Relaxed crystal structures

Ge3Se2S (C2/m), relaxed in r2SCAN+rVV10:
{"group": "C2/m", "cell": {"a": 6.76, "b": 11.717, "c": 6.76, "beta": 109.5}, "sites": [["Ge", "4i", 0.2426, 0, 0.7455], ["Ge", "8j", 0.2494, 0.17, 0.2581], ["Se", "2a", 0, 0, 0], ["Se", "2d", 0, 0.5, 0.5], ["Se", "4g", 0, 0.3357, 0], ["S", "4h", 0, 0.1679, 0.5]]}

Ge2SeS (P21/m), relaxed in r2SCAN+rVV10:
{"group": "P2_1/m", "cell": {"a": 7.035, "b": 4.154, "c": 7.112, "beta": 104}, "sites": [["Ge", "2e", 0.0262, 0.25, 0.0985], ["Ge", "2e", 0.5219, 0.25, 0.0978], ["S", "2e", 0.3246, 0.25, 0.3027], ["Se", "2e", 0.8295, 0.25, 0.3271]]}

Ge3SeS2 (P21/m), relaxed in r2SCAN+rVV10:
{"group": "P2_1/m", "cell": {"a": 10.464, "b": 4.151, "c": 7.065, "beta": 103.98}, "sites": [["Ge", "2e", 0.0183, 0.25, 0.0989], ["Ge", "2e", 0.3514, 0.25, 0.0958], ["Ge", "2e", 0.6788, 0.25, 0.1018], ["S", "2e", 0.2194, 0.25, 0.303], ["S", "2e", 0.548, 0.25, 0.3105], ["Se", "2e", 0.8865, 0.25, 0.3294]]}

SnGeS2 (P21/m), relaxed in r2SCAN+rVV10:
{"group": "P2_1/m", "cell": {"a": 7.211, "b": 4.6, "c": 6.753, "beta": 105.5}, "sites": [["Ge", "2e", 0.0249, 0.25, 0.1007], ["Sn", "2e", 0.5301, 0.25, 0.1201], ["S", "2e", 0.314, 0.25, 0.3393], ["S", "2e", 0.8554, 0.25, 0.3367]]}

GeSiSe2 (P21/m), relaxed in r2SCAN+rVV10:
{"group": "P2_1/m", "cell": {"a": 7.125, "b": 4.055, "c": 7.252, "beta": 104.19}, "sites": [["Ge", "2e", 0.0242, 0.25, 0.0963], ["Si", "2e", 0.5228, 0.25, 0.0915], ["Se", "2e", 0.3355, 0.25, 0.3094], ["Se", "2e", 0.8191, 0.25, 0.3096]]}

Ge2SiSe3 (P21/m), relaxed in r2SCAN+rVV10:
{"group": "P2_1/m", "cell": {"a": 10.734, "b": 4.088, "c": 7.242, "beta": 104.36}, "sites": [["Si", "2e", 0.015, 0.25, 0.0904], ["Ge", "2e", 0.3508, 0.25, 0.0988], ["Ge", "2e", 0.6818, 0.25, 0.0958], ["Se", "2e", 0.2121, 0.25, 0.3088], ["Se", "2e", 0.5547, 0.25, 0.322], ["Se", "2e", 0.89, 0.25, 0.307]]}

Ge3Se2S (P21/m), relaxed in r2SCAN+rVV10:
{"group": "P2_1/m", "cell": {"a": 10.656, "b": 4.158, "c": 7.146, "beta": 104.58}, "sites": [["Ge", "2e", 0.1776, 0.25, 0.0989], ["Ge", "2e", 0.5166, 0.25, 0.0979], ["Ge", "2e", 0.8548, 0.25, 0.097], ["S", "2e", 0.051, 0.25, 0.307], ["Se", "2e", 0.3848, 0.25, 0.322], ["Se", "2e", 0.7241, 0.25, 0.321]]}

GeSe (C2/m), relaxed in r2SCAN:
{"group": "C2/m", "cell": {"a": 8.94, "b": 4.255, "c": 6.702, "beta": 111.97}, "sites": [["Ge", "4i", 0.1748, 0, -0.0003], ["Se", "4i", 0.0815, 0, 0.2906]]}

Ge2SeS (P21), relaxed in r2SCAN+rVV10:
{"group": "P2_1", "cell": {"a": 7.035, "b": 4.151, "c": 7.111, "beta": 104.04}, "sites": [["Ge", "2a", 0.0262, 0.25, 0.0985], ["Ge", "2a", 0.5219, 0.2533, 0.0978], ["S", "2a", 0.3247, 0.2434, 0.3027], ["Se", "2a", 0.8295, 0.2198, 0.3264]]}
